Relaxed crystal structures

LiInSeS (Pna21), relaxed in r2SCAN+rVV10:
{"group": "Pna2_1", "cell": {"a": 7.099, "b": 8.226, "c": 6.636}, "sites": [["In", "4a", 0.076, 0.1224, 0], ["Li", "4a", 0.4026, 0.1354, 0.481], ["Se", "4a", 0.4167, 0.1179, 0.8641], ["S", "4a", 0.077, 0.1277, 0.3738]]}
